Relaxed surfaces of Zr5C4 (P-1)

Miller indices refer to the conventional cell with roughly a = 5.8 Å, b = 7.4 Å, c = 7.4 Å, alpha = 90.0°, beta = 58.9°, gamma = 105.0°. A slab's termination, or an adsorbate's site, needn't be the most stable one. Unless it was free, the lattice is the bulk crystal's, which may come from another functional.

A (100) slab (16 C and 20 Zr atoms), relaxed in RPBE:
36
Lattice="7.4882 0 0 0.0018 7.5103 0 0 0 22.3101" pbc="T T F"
C 7.143 1.117 7.647
C 1.092 4.152 7.604
C 5.634 5.669 7.605
Zr 0.39 6.38 7.566
C 2.605 7.102 7.599
Zr 4.926 0.26 7.703
Zr 1.788 1.808 7.709
Zr 6.472 3.471 7.696
Zr 3.304 4.983 7.723
C 4.879 0.365 9.94
Zr 7.058 1.213 9.914
C 1.847 1.863 9.943
C 6.378 3.387 9.932
Zr 4.127 2.623 10.048
Zr 1.165 4.046 9.999
C 3.361 4.899 9.96
Zr 5.549 5.604 9.994
Zr 2.679 7.189 9.997
Zr 4.811 0.321 12.313
Zr 1.941 1.907 12.316
Zr 6.325 3.464 12.311
Zr 3.363 4.887 12.262
C 4.129 2.612 12.35
C 1.112 4.123 12.378
C 5.643 5.647 12.367
Zr 0.433 6.298 12.396
C 2.611 7.146 12.371
Zr 4.186 2.527 14.587
Zr 1.018 4.039 14.614
Zr 5.702 5.703 14.602
Zr 2.564 7.25 14.607
C 4.885 0.408 14.711
Zr 7.1 1.13 14.744
C 1.856 1.841 14.705
C 6.398 3.358 14.706
C 0.347 6.393 14.663

A (100) slab with H added as an adsorbate (16 C, 1 H and 20 Zr atoms), relaxed in RPBE with the first 18 atoms held:
37
Lattice="7.4882 0 0 0.0018 7.5103 0 0 0 22.3101" pbc="T T F"
Zr 0.39 6.38 6.316
C 2.605 7.102 6.349
C 7.143 1.117 6.397
Zr 6.472 3.471 6.446
C 1.092 4.152 6.354
C 5.634 5.669 6.355
Zr 4.926 0.26 6.453
Zr 1.788 1.808 6.459
Zr 3.304 4.983 6.473
C 4.879 0.365 8.69
Zr 7.058 1.213 8.664
C 1.847 1.863 8.693
C 6.378 3.387 8.682
Zr 1.165 4.046 8.749
C 3.361 4.899 8.71
Zr 5.549 5.604 8.744
Zr 2.679 7.189 8.747
Zr 4.127 2.623 8.798
Zr 3.364 4.886 11
Zr 4.811 0.322 11.063
Zr 1.941 1.906 11.065
C 4.13 2.614 11.098
Zr 6.328 3.462 11.059
C 1.116 4.125 11.126
C 5.64 5.645 11.114
Zr 0.434 6.297 11.148
C 2.609 7.142 11.118
Zr 4.191 2.513 13.331
Zr 5.715 5.704 13.342
Zr 1.002 4.034 13.36
H 3.399 4.871 13.371
C 0.365 6.387 13.434
Zr 2.56 7.266 13.35
C 4.88 0.392 13.481
Zr 7.1 1.126 13.496
C 1.861 1.858 13.474
C 6.381 3.364 13.472
